Crystal record: Y2Hf2Ni3 (R-3m)

Y2Hf2Ni3 was built from Y2Hf2Ir3 (R-3m; itself a constructed crystal) by replacing Ir by Ni.

VASP relaxed the cell in r2SCAN, with PBE PAW potentials (Ni, Y_sv, Hf_pv), a 450 eV cutoff, Gaussian smearing of 0.1 eV. That geometry also served for TM (VASP). A copy was also relaxed with PBEsol (VASP) and the machine-learned potential SevenNet-0.

Computing times, on virtual CPUs of a shared Intel Xeon server
Method | k-points | One run
r2SCAN (VASP) | 10×10×10 | not given
r2SCAN (GPAW) | 10×10×10 | 36 min on 8 CPUs
PBEsol (VASP) | 10×10×10 | not given
TM (VASP) | 10×10×10 | not given
SevenNet-0 | n/a | under 1 s on 1 CPU
One run is the wall time to compute the 7-atom cell from scratch, at fixed geometry with those k-points, plus any analysis of its bands, orbitals and charges, which differs between methods.

The properties listed below are for a state with no moment on Ni. TM is Tao and Mo's meta-GGA, which comes from an expansion of the density matrix. The density of states is a broadened average over interpolated bands, and can be 20% or more from the value at the Fermi level itself.

The crystal is trigonal (R-3m). Its primitive cell in JSON:
{"lattice_angstrom": [[-2.1846, 3.7839, 0.0], [2.1846, 3.7839, 0.0], [-2.1846, -1.2613, -8.497]], "species": ["Y", "Y", "Hf", "Hf", "Ni", "Ni", "Ni"], "fractional": [[0.1198, 0.7604, 0.6406], [0.8802, 0.2396, 0.3594], [0.3714, 0.2572, 0.8858], [0.6286, 0.7428, 0.1142], [0.0, 0.0, 0.0], [0.2703, 0.4593, 0.189], [0.7297, 0.5407, 0.811]]}

At 0 K, SevenNet-0 finds it unstable, with imaginary vibration in a supercell of 28 atoms (down to 47i cm⁻¹).

Method | Formation energy (eV/atom) | Volume per atom (Å³) | Bulk modulus (GPa) | Density of states at E_F (states/eV per atom)
r2SCAN | −0.332 | 20.07 | n/a | 0.65
PBEsol | −0.325 | 19.45 | n/a | 0.82
SevenNet-0 | −0.318 | 20.29 | 78 | n/a
TM | n/a | n/a | n/a | 0.78

It has no band gap in r2SCAN.